Relaxed surfaces of CaNi2In2 (C2/m)

Miller indices refer to the conventional cell with roughly a = 10.3 Å, b = 4.0 Å, c = 4.9 Å, beta = 105.0°. A slab's termination, or an adsorbate's site, needn't be the most stable one. Unless it was free, the lattice is the bulk crystal's, which may come from another functional.

A (100) slab (2 Ca, 4 In and 4 Ni atoms), relaxed in RPBE with the first 6 atoms held:
10
Lattice="4.1216 0 0 0 5.1093 0 0 0 23.6735" pbc="T T F"
In 0 1.232 6.263
Ni 0 3.781 7.115
Ni 2.061 2.498 7.43
In 2.061 5.031 8.293
Ca 0 2.518 9.814
In 2.061 5.082 11.36
Ni 2.061 2.532 12.203
Ni 0 1.222 12.612
In 0 3.75 13.504
Ca 2.061 1.102 14.605

A (100) slab with C added as an adsorbate (1 C, 4 Ca, 8 In and 8 Ni atoms), relaxed in RPBE with the first 12 atoms held:
21
Lattice="4.1216 5.1093 0 -4.1216 5.1093 0 0 0 23.6735" pbc="T T F"
Ca -2.061 6.21 6.595
Ca 2.061 6.21 6.595
In 0 3.745 7.69
In 0 8.854 7.69
Ni 0 1.225 8.64
Ni 0 6.335 8.64
Ni -2.061 7.624 8.98
Ni 2.061 7.624 8.98
In -2.061 5.082 9.814
In 2.061 5.082 9.814
Ca 0 2.518 11.36
Ca 0 7.627 11.36
In -2.201 5.093 12.865
In 2.203 5.094 12.867
Ni -1.811 2.5 13.84
Ni 1.812 2.499 13.839
Ni 0 4.24 13.939
Ni 0.001 8.81 13.954
C 0 2.454 14.075
In 0 6.564 15.038
In 0.01 0.607 15.668

A (100) slab with C added as an adsorbate (1 C, 4 Ca, 8 In and 8 Ni atoms), relaxed in RPBE with the first 12 atoms held:
21
Lattice="4.1216 5.1093 0 -4.1216 5.1093 0 0 0 23.6735" pbc="T T F"
Ca -2.061 6.21 6.595
Ca 2.061 6.21 6.595
In 0 3.745 7.69
In 0 8.854 7.69
Ni 0 1.225 8.64
Ni 0 6.335 8.64
Ni -2.061 7.624 8.98
Ni 2.061 7.624 8.98
In -2.061 5.082 9.814
In 2.061 5.082 9.814
Ca 0 2.518 11.36
Ca 0 7.627 11.36
In 2.061 5.209 12.668
In -2.061 4.909 12.965
Ni 2.061 7.623 13.768
Ni 0.256 3.664 14.188
Ni -0.256 8.773 14.188
C 2.061 3.625 14.396
Ni -2.061 6.967 14.562
In -0.324 1.102 15.101
In 0.324 6.211 15.101

A (100) slab (4 Ca, 8 In and 8 Ni atoms), relaxed in RPBE with the first 12 atoms held:
20
Lattice="4.1216 5.1093 0 -4.1216 5.1093 0 0 0 23.6735" pbc="T T F"
Ca -2.061 6.21 6.595
Ca 2.061 6.21 6.595
In 0 3.745 7.69
In 0 8.854 7.69
Ni 0 1.225 8.64
Ni 0 6.335 8.64
Ni -2.061 7.624 8.98
Ni 2.061 7.624 8.98
In -2.061 5.082 9.814
In 2.061 5.082 9.814
Ca 0 2.518 11.36
Ca 0 7.627 11.36
In -2.061 5.029 12.884
In 2.061 5.029 12.884
Ni -2.062 7.609 13.739
Ni 2.062 7.609 13.739
Ni 0 3.782 14.062
Ni 0 8.894 14.061
In 0 1.237 14.899
In 0 6.346 14.894

A (100) slab with O added as an adsorbate (4 Ca, 8 In, 8 Ni and 1 O atoms), relaxed in RPBE with the first 12 atoms held:
21
Lattice="4.1216 5.1093 0 -4.1216 5.1093 0 0 0 23.6735" pbc="T T F"
In 0 1.232 6.263
In 0 6.341 6.263
Ni 0 3.781 7.115
Ni 0 8.891 7.115
Ni -2.061 7.607 7.43
Ni 2.061 7.607 7.43
In -2.061 5.031 8.293
In 2.061 5.031 8.293
Ca 0 2.518 9.814
Ca 0 7.627 9.814
In -2.061 5.082 11.36
In 2.061 5.082 11.36
Ni -2.078 7.637 12.293
Ni 2.078 7.637 12.295
Ni 0 6.402 12.384
Ni 0 1.189 12.662
In 0.001 3.703 13.45
In -0.001 8.858 13.518
Ca -1.851 6.054 14.75
Ca 1.85 6.054 14.75
O -0.001 5.041 15.234

A (100) slab with O added as an adsorbate (4 Ca, 8 In, 8 Ni and 1 O atoms), relaxed in RPBE with the first 12 atoms held:
21
Lattice="4.1216 5.1093 0 -4.1216 5.1093 0 0 0 23.6735" pbc="T T F"
In 0 1.232 6.263
In 0 6.341 6.263
Ni 0 3.781 7.115
Ni 0 8.891 7.115
Ni -2.061 7.607 7.43
Ni 2.061 7.607 7.43
In -2.061 5.031 8.293
In 2.061 5.031 8.293
Ca 0 2.518 9.814
Ca 0 7.627 9.814
In -2.061 5.082 11.36
In 2.061 5.082 11.36
Ni -2.061 7.625 12.06
Ni 2.061 7.58 12.285
Ni 0.016 1.225 12.667
Ni -0.016 6.334 12.667
In -0.035 3.777 13.436
In 0.035 8.886 13.436
Ca 2.061 5.822 14.814
Ca -2.061 6.727 14.804
O 2.061 3.718 15.177
